Relaxed structures from a DFT study of Hf on W's site beside a vacancy of S in free-standing monolayer 2H-WS2

They can include metastable forms and reference structures, such as a clean host or a free molecule. Learned potentials proposed many of the starting structures, and made any amorphous part.

A slab (HfS71W35, charge +2, net moment 2 μB), relaxed in r2SCAN+rVV10:
107
Lattice="19.0199 0 0 -9.5099 16.4717 0 0 0 19" pbc="T T F"
S 3.195 1.849 7.903
S 15.824 1.849 7.907
S -0.001 1.945 7.881
S -1.628 4.638 7.883
S 1.626 4.639 7.881
S -0.001 7.345 7.947
S -7.848 15.492 7.913
S 7.847 15.492 7.915
S 6.355 1.844 7.966
S 9.51 1.838 7.98
S 12.665 1.844 7.97
S 4.774 4.588 7.964
S 7.93 4.584 7.984
S 11.091 4.584 7.986
S 14.245 4.588 7.968
S -3.183 7.338 7.964
S 3.182 7.339 7.962
S 6.347 7.325 7.982
S 9.51 7.321 7.993
S 12.672 7.324 7.984
S -4.748 10.055 7.98
S -1.585 10.072 7.968
S 1.585 10.073 7.968
S 4.748 10.056 7.979
S 7.924 10.057 7.987
S 11.095 10.056 7.988
S -6.306 12.77 7.969
S -3.152 12.803 7.971
S 0 12.809 7.97
S 3.152 12.804 7.972
S 6.305 12.771 7.97
S 9.509 12.802 7.984
S -4.704 15.543 7.95
S 4.704 15.544 7.954
S -1.571 15.558 7.969
S 1.571 15.558 7.971
Hf 0 0.044 9.43
W -1.596 2.829 9.402
W 1.596 2.829 9.399
W 3.208 0 9.479
W 6.356 0.009 9.525
W 9.51 0.004 9.54
W 12.663 0.009 9.528
W 15.812 0.001 9.483
W 4.742 2.747 9.513
W 14.277 2.746 9.517
W 7.926 2.75 9.543
W 11.093 2.75 9.545
W -3.174 5.504 9.519
W 0 5.481 9.47
W 3.173 5.504 9.516
W 6.341 5.498 9.544
W 12.678 5.498 9.547
W -4.754 8.232 9.545
W -1.586 8.239 9.524
W 1.585 8.239 9.523
W 4.754 8.232 9.543
W -6.33 10.962 9.546
W -3.162 10.978 9.54
W 0 10.98 9.535
W 3.162 10.978 9.54
W 6.33 10.962 9.546
W 9.51 10.986 9.547
W -7.874 13.695 9.522
W -4.738 13.722 9.528
W -1.577 13.726 9.536
W 1.576 13.726 9.537
W 4.737 13.722 9.53
W 7.873 13.695 9.524
W 9.51 5.492 9.554
W 7.923 8.234 9.554
W 11.097 8.234 9.555
S 3.074 1.848 11.018
S 15.946 1.848 11.022
S -1.552 4.551 11.038
S 1.553 4.551 11.036
S 6.323 1.836 11.09
S 9.509 1.832 11.109
S 12.695 1.836 11.093
S 4.743 4.571 11.084
S 7.919 4.576 11.112
S 11.099 4.576 11.114
S 14.276 4.571 11.088
S -3.158 7.317 11.096
S 0 7.296 11.066
S 3.158 7.317 11.094
S 6.335 7.32 11.115
S 9.509 7.32 11.119
S 12.684 7.321 11.117
S -4.741 10.058 11.11
S -1.579 10.059 11.099
S 1.579 10.059 11.099
S 4.741 10.057 11.109
S 7.922 10.067 11.113
S 11.097 10.067 11.113
S -6.312 12.797 11.097
S -3.159 12.812 11.1
S -0.001 12.808 11.103
S 3.158 12.812 11.101
S 6.311 12.796 11.098
S 9.51 12.831 11.081
S -7.87 15.562 11.052
S -4.741 15.569 11.073
S -1.584 15.56 11.1
S 1.582 15.559 11.101
S 4.741 15.569 11.076
S 7.871 15.562 11.054

A slab (HfS71W35, charge +2, net moment 4 μB), relaxed in r2SCAN+rVV10:
107
Lattice="19.0199 0 0 -9.5099 16.4717 0 0 0 19" pbc="T T F"
S 3.194 1.841 7.905
S 15.825 1.841 7.904
S -0.002 1.933 7.883
S -1.626 4.637 7.873
S 1.626 4.635 7.875
S 0 7.347 7.946
S -7.849 15.493 7.907
S -4.708 15.543 7.95
S 4.706 15.543 7.948
S 7.848 15.492 7.906
S 6.353 1.843 7.97
S 9.509 1.838 7.982
S 12.666 1.843 7.969
S 4.774 4.587 7.966
S 7.93 4.582 7.992
S 11.088 4.583 7.991
S 14.245 4.588 7.964
S -3.185 7.338 7.963
S 3.184 7.337 7.964
S 6.347 7.323 7.987
S 9.508 7.32 7.998
S 12.671 7.324 7.986
S -4.752 10.058 7.981
S -1.586 10.073 7.967
S 1.585 10.073 7.968
S 4.751 10.057 7.982
S 7.925 10.054 7.992
S 11.093 10.055 7.991
S -6.311 12.773 7.965
S -3.158 12.804 7.973
S -0.001 12.811 7.971
S 3.156 12.804 7.973
S 6.309 12.772 7.966
S 9.509 12.801 7.982
S -1.573 15.558 7.973
S 1.571 15.558 7.973
Hf -0.001 0.02 9.445
W -1.593 2.836 9.396
W 1.592 2.833 9.398
W 3.21 -0.001 9.483
W 6.35 0.008 9.529
W 9.509 0.004 9.543
W 12.669 0.009 9.528
W 4.74 2.744 9.516
W 7.928 2.748 9.549
W 11.091 2.749 9.548
W 14.278 2.745 9.515
W -3.173 5.501 9.514
W 0 5.477 9.466
W 3.171 5.5 9.516
W 6.338 5.497 9.55
W 12.68 5.497 9.548
W -1.586 8.24 9.522
W 1.585 8.24 9.523
W 4.754 8.232 9.547
W 14.264 8.232 9.546
W -6.332 10.967 9.548
W -3.166 10.978 9.541
W -0.001 10.979 9.536
W 3.164 10.977 9.541
W 6.33 10.967 9.549
W -7.878 13.692 9.525
W -4.745 13.722 9.53
W -1.577 13.726 9.539
W 1.576 13.726 9.538
W 4.743 13.722 9.53
W 7.877 13.691 9.525
W 6.297 16.469 9.482
W 9.509 5.491 9.561
W 7.923 8.233 9.561
W 11.095 8.233 9.56
W 9.509 10.982 9.551
S 3.073 1.843 11.02
S 15.946 1.844 11.017
S -1.551 4.549 11.039
S 1.549 4.548 11.039
S 6.32 1.835 11.095
S 9.51 1.831 11.114
S 12.699 1.835 11.093
S 4.738 4.57 11.088
S 7.919 4.574 11.118
S 11.1 4.574 11.117
S 14.28 4.571 11.087
S -3.159 7.315 11.093
S -0.001 7.295 11.064
S 3.156 7.314 11.095
S 6.332 7.319 11.121
S 9.509 7.32 11.127
S 12.686 7.319 11.12
S -4.744 10.06 11.112
S -1.58 10.058 11.1
S 1.578 10.058 11.1
S 4.742 10.06 11.113
S 7.922 10.067 11.119
S 11.097 10.067 11.119
S -6.316 12.798 11.105
S -3.164 12.812 11.102
S -0.001 12.808 11.105
S 3.162 12.812 11.102
S 6.314 12.798 11.105
S 9.509 12.83 11.086
S -7.87 15.559 11.068
S -4.744 15.567 11.081
S -1.585 15.559 11.102
S 1.584 15.559 11.101
S 4.743 15.567 11.08
S 7.869 15.557 11.067

A slab (HfS71W35, charge +2), relaxed in r2SCAN+rVV10:
107
Lattice="19.0199 0 0 -9.5099 16.4717 0 0 0 19" pbc="T T F"
S 0 1.952 7.819
S -1.61 4.646 7.929
S 1.621 4.617 7.946
S 6.353 1.834 8.027
S 9.502 1.837 8.043
S 12.671 1.843 8.027
S 15.841 1.836 7.951
S 3.184 1.855 7.974
S 4.765 4.582 8.028
S 7.93 4.586 8.048
S 11.094 4.579 8.047
S 14.246 4.587 8.02
S -3.179 7.337 8.022
S 3.182 7.337 8.019
S 6.35 7.318 8.046
S 12.674 7.33 8.044
S -0.003 7.357 7.996
S -4.753 10.058 8.043
S -1.585 10.08 8.027
S 1.587 10.072 8.026
S 4.745 10.051 8.043
S -6.299 12.776 8.036
S -3.152 12.802 8.034
S -0.006 12.81 8.032
S 3.152 12.805 8.03
S 6.3 12.763 8.026
S -7.86 15.496 8.001
S -4.716 15.547 8.019
S 4.699 15.537 8.01
S 7.859 15.498 7.998
S -1.573 15.56 8.031
S 1.57 15.553 8.029
S 9.507 7.321 8.057
S 7.929 10.063 8.052
S 11.097 10.059 8.053
S 9.505 12.818 8.054
W -1.546 2.818 9.421
W 3.189 0.013 9.547
Hf 0.003 0.157 9.498
W 1.543 2.783 9.466
W 0.01 5.489 9.513
W 6.296 16.462 9.54
W 6.351 0.002 9.59
W 9.516 -0.001 9.601
W 12.661 0.013 9.584
W 4.756 2.741 9.577
W 11.089 2.742 9.603
W 14.305 2.738 9.564
W 7.918 2.758 9.606
W 3.164 5.509 9.573
W 6.332 5.487 9.608
W 9.518 5.487 9.616
W 12.684 5.504 9.602
W 15.844 5.489 9.564
W -4.746 8.229 9.605
W -1.584 8.25 9.58
W 1.578 8.233 9.579
W 4.758 8.221 9.604
W 7.921 8.242 9.618
W 11.093 8.232 9.618
W -6.332 10.969 9.612
W -3.166 10.975 9.602
W 0.006 10.977 9.594
W 3.16 10.984 9.6
W 6.327 10.96 9.608
W 9.515 10.994 9.613
W -7.864 13.702 9.592
W -4.728 13.721 9.596
W -1.58 13.734 9.599
W 1.57 13.722 9.596
W 4.741 13.716 9.589
W 7.854 13.698 9.587
S 12.71 1.84 11.143
S 15.977 1.845 11.054
S 3.062 1.865 11.079
S -1.527 4.53 11.072
S 1.536 4.533 11.087
S 4.73 4.567 11.145
S 14.286 4.565 11.139
S -3.149 7.303 11.147
S -0.005 7.296 11.12
S 9.501 12.846 11.144
S -7.879 15.565 11.105
S -4.748 15.572 11.138
S 4.735 15.565 11.133
S 7.872 15.57 11.098
S 6.323 1.828 11.158
S 9.505 1.831 11.167
S 7.921 4.578 11.175
S 11.108 4.57 11.171
S 3.152 7.313 11.154
S 6.336 7.314 11.177
S 9.507 7.319 11.181
S 12.69 7.32 11.176
S -4.743 10.056 11.172
S -1.577 10.061 11.16
S 1.581 10.053 11.157
S 4.735 10.052 11.168
S 7.925 10.072 11.177
S 11.099 10.067 11.178
S -6.303 12.8 11.166
S -3.155 12.808 11.166
S -0.004 12.807 11.163
S 3.158 12.814 11.161
S 6.303 12.789 11.165
S -1.582 15.563 11.163
S 1.584 15.556 11.16

A slab (HfS71W35), relaxed in r2SCAN+rVV10:
107
Lattice="19.0199 0 0 -9.5099 16.4717 0 0 0 19" pbc="T T F"
S -0.001 1.94 7.813
S -1.613 4.619 7.943
S 1.612 4.618 7.944
S 6.352 1.838 8.035
S 12.668 1.838 8.037
S 3.188 1.851 7.967
S 15.831 1.851 7.969
S 4.77 4.587 8.029
S 14.249 4.587 8.031
S -3.18 7.333 8.025
S 3.179 7.333 8.025
S 0 7.355 7.999
S -1.584 10.074 8.034
S 1.585 10.074 8.034
S -6.295 12.771 8.039
S -3.15 12.804 8.04
S 0.001 12.813 8.043
S 3.152 12.805 8.041
S 6.296 12.772 8.04
S -7.859 15.499 8.01
S -4.706 15.548 8.024
S 4.707 15.549 8.027
S 7.86 15.5 8.012
S -1.568 15.557 8.04
S 1.57 15.557 8.041
S 9.51 1.839 8.055
S 7.93 4.581 8.055
S 11.09 4.581 8.056
S 6.345 7.323 8.053
S 9.51 7.323 8.065
S 12.674 7.323 8.053
S -4.747 10.056 8.05
S 4.747 10.056 8.051
S 7.927 10.063 8.06
S 11.093 10.063 8.06
S 9.51 12.825 8.064
W -1.545 2.779 9.445
W 1.543 2.778 9.446
W 3.193 0.012 9.548
W 15.827 0.012 9.549
Hf 0.001 0.167 9.513
W 0 5.488 9.515
W 6.361 0.005 9.596
W 9.51 0.003 9.612
W 12.66 0.005 9.598
W 7.919 2.75 9.614
W 11.101 2.75 9.615
W 4.739 2.75 9.576
W 14.28 2.751 9.577
W -3.164 5.493 9.572
W 3.163 5.493 9.572
W 6.339 5.492 9.611
W 9.51 5.492 9.624
W 12.68 5.493 9.612
W -4.748 8.228 9.61
W -1.584 8.236 9.584
W 1.585 8.236 9.584
W 4.748 8.228 9.61
W 7.922 8.237 9.624
W 11.098 8.237 9.624
W -6.329 10.964 9.616
W -3.159 10.978 9.608
W 0 10.98 9.602
W 3.159 10.978 9.608
W 6.33 10.964 9.617
W 9.51 10.997 9.619
W -7.855 13.704 9.595
W -4.731 13.723 9.599
W -1.578 13.728 9.607
W 1.579 13.728 9.608
W 4.731 13.723 9.601
W 7.856 13.704 9.596
S 3.058 1.858 11.077
S 15.963 1.86 11.078
S -1.53 4.523 11.08
S 1.53 4.522 11.079
S 4.731 4.569 11.149
S 0 7.29 11.122
S 9.511 12.851 11.146
S -7.873 15.568 11.106
S -4.744 15.575 11.139
S 4.745 15.575 11.142
S 7.876 15.568 11.106
S 6.314 1.835 11.16
S 9.51 1.835 11.176
S 12.706 1.835 11.162
S 7.917 4.575 11.181
S 11.102 4.576 11.182
S 14.288 4.57 11.151
S -3.15 7.302 11.156
S 3.15 7.302 11.155
S 6.33 7.316 11.18
S 9.51 7.322 11.187
S 12.69 7.316 11.181
S -4.737 10.054 11.175
S -1.577 10.053 11.163
S 1.577 10.053 11.163
S 4.738 10.053 11.175
S 7.924 10.07 11.183
S 11.097 10.071 11.182
S -6.299 12.795 11.17
S -3.156 12.81 11.171
S 0 12.807 11.17
S 3.157 12.81 11.172
S 6.3 12.795 11.171
S -1.582 15.559 11.172
S 1.582 15.56 11.173

A slab (HfS71W35, net moment 2 μB), relaxed in r2SCAN+rVV10:
107
Lattice="19.0199 0 0 -9.5099 16.4717 0 0 0 19" pbc="T T F"
S 3.201 1.85 7.908
S 15.818 1.849 7.912
S -0.001 1.923 7.878
S -1.624 4.616 7.89
S 1.623 4.616 7.888
S 0 7.337 7.948
S -7.86 15.492 7.92
S 7.858 15.493 7.922
S 6.353 1.839 7.973
S 9.511 1.838 7.989
S 12.668 1.839 7.977
S 4.772 4.587 7.969
S 7.931 4.581 7.99
S 11.09 4.581 7.992
S 14.248 4.587 7.973
S -3.181 7.332 7.967
S 3.18 7.333 7.965
S 6.346 7.324 7.988
S 9.51 7.322 7.998
S 12.674 7.323 7.99
S -4.749 10.057 7.985
S -1.584 10.069 7.971
S 1.584 10.07 7.971
S 4.749 10.058 7.984
S 7.926 10.06 7.993
S 11.094 10.06 7.993
S -6.307 12.776 7.972
S -3.156 12.805 7.976
S 0 12.811 7.977
S 3.157 12.806 7.977
S 6.306 12.777 7.973
S 9.51 12.81 7.996
S -4.718 15.55 7.96
S -1.572 15.557 7.975
S 1.574 15.558 7.977
S 4.718 15.55 7.963
W -1.592 2.795 9.407
W 1.592 2.795 9.404
Hf 0.001 0.047 9.461
W 3.19 0.019 9.487
W 6.354 0.003 9.532
W 9.51 0.002 9.546
W 12.666 0.003 9.536
W 15.83 0.019 9.491
W 7.923 2.75 9.549
W 4.748 2.752 9.519
W 14.272 2.752 9.524
W -3.168 5.498 9.521
W 0 5.473 9.472
W 3.167 5.498 9.518
W 6.341 5.494 9.548
W -4.751 8.232 9.547
W -1.586 8.233 9.525
W 1.586 8.233 9.524
W 4.751 8.232 9.546
W -3.161 10.977 9.542
W 0 10.978 9.537
W 3.161 10.977 9.543
W -7.869 13.697 9.532
W -4.74 13.723 9.533
W -1.58 13.727 9.541
W 1.58 13.727 9.542
W 4.74 13.723 9.536
W 7.869 13.698 9.534
W 11.097 2.75 9.552
W 9.51 5.492 9.559
W 12.678 5.494 9.55
W 7.922 8.236 9.558
W 11.097 8.236 9.559
W -6.33 10.968 9.55
W 6.33 10.968 9.551
W 9.51 10.984 9.554
S 3.086 1.849 11.032
S 15.934 1.849 11.036
S -1.551 4.536 11.038
S 1.552 4.535 11.036
S 6.322 1.833 11.096
S 9.509 1.832 11.112
S 12.697 1.833 11.1
S 4.74 4.573 11.091
S 7.92 4.575 11.117
S 11.099 4.576 11.118
S 14.279 4.574 11.094
S -3.156 7.312 11.098
S 0 7.287 11.066
S 3.156 7.311 11.096
S 6.332 7.319 11.116
S 9.51 7.322 11.122
S 12.687 7.32 11.118
S -4.741 10.059 11.111
S -1.578 10.055 11.099
S 1.578 10.054 11.099
S 4.741 10.058 11.111
S 7.922 10.068 11.118
S 11.098 10.069 11.118
S -6.309 12.799 11.107
S -3.161 12.812 11.103
S 0 12.807 11.104
S 3.161 12.811 11.105
S 6.309 12.798 11.109
S 9.511 12.834 11.086
S -7.873 15.556 11.076
S -4.753 15.574 11.077
S -1.585 15.558 11.105
S 1.583 15.558 11.107
S 4.753 15.574 11.081
S 7.874 15.556 11.077

A slab (HfS71W35, charge +1, net moment 1 μB), relaxed in r2SCAN+rVV10:
107
Lattice="19.0199 0 0 -9.5099 16.4717 0 0 0 19" pbc="T T F"
S 0.001 1.945 7.877
S 3.207 1.855 7.907
S 15.814 1.855 7.907
S -1.626 4.626 7.893
S 1.627 4.626 7.893
S -7.853 15.488 7.929
S 7.854 15.488 7.929
S 6.356 1.841 7.974
S 9.51 1.84 7.988
S 12.665 1.841 7.973
S 4.775 4.591 7.973
S 7.932 4.583 7.991
S 11.088 4.583 7.99
S 14.245 4.591 7.972
S -3.182 7.335 7.968
S 0 7.341 7.953
S 3.182 7.335 7.968
S 6.346 7.323 7.99
S 9.51 7.323 8
S 12.675 7.323 7.99
S -4.747 10.055 7.987
S -1.582 10.068 7.973
S 1.583 10.068 7.973
S 4.747 10.055 7.987
S 7.927 10.058 7.994
S 11.093 10.058 7.994
S -6.295 12.768 7.973
S -3.151 12.802 7.976
S 0 12.809 7.977
S 3.151 12.802 7.975
S 6.296 12.768 7.973
S 9.51 12.814 7.996
S -4.707 15.55 7.962
S 4.708 15.55 7.962
S -1.568 15.556 7.974
S 1.569 15.556 7.974
Hf 0.001 0.072 9.441
W -1.602 2.801 9.405
W 1.602 2.801 9.405
W 3.193 0.014 9.485
W 6.364 0.004 9.532
W 9.51 0.003 9.545
W 12.657 0.004 9.532
W 15.828 0.013 9.484
W 4.751 2.753 9.522
W 14.27 2.753 9.521
W -3.171 5.503 9.523
W 0 5.477 9.474
W 3.171 5.503 9.523
W -4.752 8.231 9.55
W -1.587 8.234 9.529
W 1.587 8.234 9.529
W 4.753 8.231 9.55
W -3.157 10.976 9.545
W 0 10.978 9.54
W 3.158 10.976 9.544
W -7.854 13.693 9.529
W -4.732 13.723 9.534
W -1.579 13.726 9.541
W 1.579 13.726 9.541
W 4.733 13.723 9.533
W 7.855 13.693 9.529
W 7.923 2.751 9.55
W 11.097 2.751 9.55
W 6.346 5.495 9.551
W 9.51 5.494 9.56
W 12.675 5.495 9.551
W 7.921 8.235 9.56
W 11.1 8.235 9.56
W 6.332 10.962 9.551
W 9.51 10.994 9.553
W 12.688 10.962 9.551
S 3.09 1.852 11.029
S 15.931 1.851 11.028
S -1.553 4.538 11.035
S 1.554 4.538 11.035
S 6.326 1.833 11.097
S 9.51 1.834 11.111
S 12.695 1.833 11.097
S 4.744 4.575 11.093
S 7.923 4.576 11.12
S 11.098 4.576 11.119
S 14.276 4.574 11.093
S -3.158 7.314 11.101
S 0 7.29 11.07
S 3.158 7.314 11.101
S 6.334 7.319 11.12
S 9.51 7.323 11.123
S 12.687 7.319 11.12
S -4.739 10.058 11.112
S -1.576 10.055 11.103
S 1.577 10.055 11.103
S 4.74 10.058 11.112
S 7.924 10.069 11.118
S 11.096 10.068 11.118
S -6.3 12.794 11.105
S -3.157 12.81 11.106
S 0 12.808 11.105
S 3.157 12.81 11.105
S 6.301 12.794 11.104
S 9.51 12.843 11.08
S -7.872 15.556 11.052
S -4.744 15.575 11.074
S -1.58 15.557 11.107
S 1.581 15.557 11.107
S 4.745 15.575 11.073
S 7.872 15.557 11.052

A slab (HfS71W35, charge +1, net moment 3 μB), relaxed in r2SCAN+rVV10:
107
Lattice="19.0199 0 0 -9.5099 16.4717 0 0 0 19" pbc="T T F"
S 3.193 1.847 7.91
S 15.826 1.846 7.91
S -0.001 1.928 7.883
S -1.625 4.633 7.879
S 1.623 4.631 7.879
S -0.001 7.343 7.945
S -7.852 15.499 7.912
S 7.849 15.5 7.913
S 6.353 1.842 7.97
S 9.509 1.837 7.984
S 12.666 1.843 7.971
S 4.773 4.585 7.967
S 7.929 4.582 7.988
S 11.09 4.582 7.989
S 14.246 4.585 7.968
S -3.182 7.337 7.964
S 3.181 7.337 7.963
S 6.347 7.324 7.984
S 9.509 7.32 7.994
S 12.672 7.324 7.985
S -4.75 10.058 7.98
S -1.587 10.073 7.968
S 1.585 10.073 7.968
S 4.749 10.058 7.979
S 7.923 10.058 7.989
S 11.096 10.057 7.989
S -6.315 12.779 7.973
S -3.156 12.805 7.973
S -0.001 12.811 7.972
S 3.155 12.806 7.973
S 6.314 12.778 7.973
S 9.509 12.798 7.981
S -4.711 15.544 7.954
S 4.709 15.544 7.954
S -1.574 15.559 7.974
S 1.573 15.559 7.974
W -1.592 2.827 9.4
W 1.59 2.825 9.401
Hf 0 0.029 9.454
W 3.203 0.003 9.486
W 6.351 0.008 9.53
W 9.509 0.004 9.543
W 12.667 0.008 9.531
W 15.814 0.002 9.487
W 4.744 2.747 9.517
W 7.924 2.75 9.547
W 11.094 2.75 9.548
W 14.275 2.747 9.518
W -3.17 5.5 9.517
W 0 5.478 9.47
W 3.168 5.501 9.516
W 6.339 5.496 9.546
W 12.679 5.497 9.547
W -4.754 8.233 9.544
W -1.587 8.238 9.522
W 1.585 8.238 9.522
W 4.753 8.233 9.543
W -6.329 10.966 9.547
W -3.165 10.979 9.54
W -0.001 10.98 9.535
W 3.164 10.979 9.54
W 6.327 10.966 9.546
W 9.509 10.981 9.549
W -7.893 13.701 9.527
W -4.74 13.723 9.531
W -1.579 13.727 9.539
W 1.577 13.726 9.539
W 4.739 13.723 9.531
W 7.891 13.7 9.527
W 9.509 5.492 9.556
W 7.924 8.235 9.556
W 11.094 8.234 9.556
S 3.071 1.849 11.025
S 15.948 1.848 11.025
S -1.553 4.551 11.04
S 1.552 4.55 11.039
S 6.321 1.835 11.096
S 9.509 1.831 11.112
S 12.697 1.836 11.096
S 4.74 4.571 11.087
S 7.918 4.576 11.115
S 11.1 4.576 11.115
S 14.279 4.571 11.088
S -3.158 7.315 11.094
S -0.001 7.294 11.064
S 3.156 7.315 11.094
S 6.333 7.32 11.115
S 9.509 7.32 11.121
S 12.685 7.321 11.116
S -4.743 10.059 11.11
S -1.581 10.058 11.098
S 1.579 10.058 11.098
S 4.741 10.059 11.11
S 7.92 10.068 11.114
S 11.098 10.067 11.115
S -6.32 12.801 11.098
S -3.162 12.812 11.102
S -0.001 12.807 11.104
S 3.16 12.812 11.102
S 6.318 12.801 11.098
S 9.509 12.823 11.088
S -7.869 15.561 11.072
S -4.746 15.569 11.08
S -1.586 15.56 11.102
S 1.584 15.559 11.103
S 4.744 15.568 11.081
S 7.867 15.561 11.072

A slab (HfS71W35, charge +1, net moment 3 μB), relaxed in HSE06:
107
Lattice="18.9535 0 0 -9.4768 16.4142 0 0 0 19" pbc="T T F"
S 15.77 1.83 7.917
S -0.002 1.932 7.902
S 3.193 1.851 7.927
S -1.617 4.632 7.881
S 1.625 4.597 7.903
S -7.821 15.431 7.921
S 7.815 15.44 7.928
S 6.332 1.835 7.981
S 9.473 1.833 7.99
S 12.622 1.837 7.976
S 4.757 4.573 7.979
S 7.903 4.568 7.995
S 11.051 4.566 7.995
S 14.197 4.574 7.971
S -3.17 7.314 7.973
S 0.003 7.317 7.957
S 3.172 7.309 7.972
S 6.325 7.297 7.993
S 9.477 7.297 8.001
S 12.63 7.301 7.992
S -4.734 10.026 7.99
S -1.579 10.039 7.977
S 1.579 10.036 7.976
S 4.732 10.021 7.987
S 7.899 10.024 7.997
S 11.058 10.023 7.996
S -6.282 12.732 7.979
S 6.283 12.726 7.971
S -3.147 12.763 7.983
S -0.004 12.767 7.981
S 3.143 12.759 7.981
S 9.475 12.761 7.999
S -4.706 15.502 7.973
S -1.571 15.505 7.982
S 1.563 15.503 7.98
S 4.682 15.485 7.954
W -1.59 2.844 9.394
W 1.602 2.794 9.432
Hf 0.022 0.029 9.462
W 3.177 0.026 9.501
W 6.331 0.006 9.537
W 9.475 0.006 9.546
W 12.621 0.008 9.531
W 4.74 2.744 9.529
W 11.054 2.739 9.548
W 14.228 2.741 9.517
W -3.161 5.48 9.52
W 0.005 5.458 9.477
W 3.16 5.486 9.525
W 12.636 5.479 9.548
W -4.737 8.206 9.549
W -1.579 8.211 9.528
W 1.583 8.208 9.528
W 4.738 8.204 9.548
W -3.151 10.941 9.545
W 0.001 10.942 9.539
W 3.152 10.938 9.543
W 6.306 10.929 9.55
W -7.84 13.645 9.536
W 7.839 13.636 9.532
W -4.723 13.676 9.539
W -1.575 13.682 9.543
W 1.57 13.678 9.541
W 4.724 13.674 9.533
W 6.258 16.401 9.491
W 7.897 2.744 9.551
W 6.321 5.477 9.552
W 9.478 5.475 9.559
W 7.896 8.206 9.559
W 11.058 8.207 9.559
W -6.31 10.929 9.553
W 9.481 10.943 9.554
S 3.094 1.849 11.046
S 15.888 1.834 11.012
S -1.545 4.54 11.044
S 1.555 4.534 11.047
S 6.309 1.828 11.1
S 9.476 1.827 11.109
S 12.654 1.832 11.09
S 4.729 4.563 11.093
S 7.896 4.563 11.115
S 11.062 4.56 11.112
S 14.228 4.557 11.087
S -3.147 7.29 11.093
S 0.002 7.27 11.065
S 3.149 7.293 11.097
S 6.314 7.295 11.115
S 9.477 7.296 11.119
S 12.643 7.295 11.114
S -4.726 10.025 11.11
S -1.572 10.024 11.099
S 1.574 10.022 11.098
S 4.725 10.023 11.108
S 7.896 10.033 11.113
S 11.06 10.03 11.117
S 6.285 12.749 11.106
S -6.286 12.752 11.108
S -3.149 12.768 11.104
S -0.001 12.764 11.102
S 3.149 12.766 11.099
S 9.472 12.784 11.084
S -7.839 15.489 11.087
S -4.735 15.522 11.08
S -1.578 15.506 11.104
S 1.576 15.505 11.099
S 4.715 15.508 11.084
S 7.83 15.5 11.068

A slab (HfS71W35, charge +1, net moment 1 μB), relaxed in HSE06:
107
Lattice="18.9535 0 0 -9.4768 16.4142 0 0 0 19" pbc="T T F"
S 0 1.945 7.883
S 3.199 1.853 7.913
S 15.754 1.853 7.913
S -1.624 4.608 7.897
S 1.624 4.608 7.897
S -7.819 15.429 7.943
S 7.818 15.429 7.943
S 6.336 1.835 7.977
S 9.477 1.835 7.991
S 12.618 1.835 7.977
S 4.759 4.577 7.975
S 7.905 4.569 7.992
S 11.049 4.569 7.992
S 14.194 4.577 7.975
S -3.171 7.31 7.97
S 0 7.312 7.955
S 3.171 7.31 7.97
S 6.324 7.3 7.991
S 9.477 7.3 8.001
S 12.629 7.3 7.991
S -4.73 10.02 7.989
S -1.577 10.033 7.974
S 1.577 10.033 7.974
S 4.73 10.02 7.989
S 7.899 10.027 7.996
S 11.054 10.027 7.996
S -6.265 12.721 7.973
S 6.265 12.721 7.973
S -3.138 12.759 7.978
S 0 12.765 7.98
S 3.138 12.759 7.978
S 9.477 12.78 8.007
S -4.69 15.499 7.968
S -1.563 15.503 7.976
S 1.563 15.503 7.976
S 4.69 15.499 7.968
W -1.608 2.795 9.41
W 1.608 2.795 9.41
W 3.185 0.02 9.49
W 6.343 0.006 9.532
W 9.477 0.004 9.544
W 12.611 0.006 9.532
W 15.769 0.02 9.49
Hf 0 0.083 9.453
W 4.739 2.746 9.522
W 7.897 2.745 9.548
W 11.056 2.745 9.549
W 14.215 2.746 9.522
W -3.162 5.485 9.522
W 0 5.455 9.474
W 3.162 5.485 9.521
W 6.324 5.478 9.549
W 12.629 5.478 9.549
W -4.736 8.202 9.547
W -1.581 8.206 9.526
W 1.581 8.206 9.526
W 4.736 8.202 9.547
W -6.309 10.924 9.55
W -3.146 10.938 9.542
W 0 10.939 9.537
W 3.146 10.938 9.542
W 6.309 10.924 9.55
W -7.808 13.64 9.532
W 7.808 13.64 9.533
W -4.713 13.674 9.533
W -1.572 13.68 9.54
W 1.572 13.68 9.54
W 4.713 13.674 9.534
W 9.477 5.476 9.557
W 7.894 8.21 9.558
W 11.06 8.21 9.558
W 9.477 10.956 9.553
S 3.09 1.85 11.031
S 15.863 1.85 11.032
S -1.553 4.529 11.034
S 1.553 4.529 11.034
S 6.308 1.829 11.094
S 9.477 1.829 11.106
S 12.645 1.829 11.094
S 4.73 4.563 11.089
S 7.895 4.563 11.113
S 11.058 4.563 11.113
S 14.223 4.563 11.089
S -3.147 7.29 11.095
S 0 7.264 11.063
S 3.147 7.29 11.095
S 6.312 7.295 11.114
S 9.477 7.299 11.117
S 12.641 7.295 11.114
S -4.722 10.021 11.106
S -1.571 10.019 11.097
S 1.571 10.019 11.097
S 4.722 10.021 11.106
S 7.897 10.035 11.113
S 11.057 10.035 11.113
S -6.267 12.743 11.105
S 6.267 12.743 11.105
S -3.142 12.765 11.1
S 0 12.763 11.099
S 3.142 12.765 11.1
S 9.477 12.804 11.073
S -7.832 15.491 11.052
S -4.723 15.521 11.071
S -1.573 15.504 11.102
S 1.573 15.504 11.102
S 4.723 15.521 11.071
S 7.832 15.491 11.052
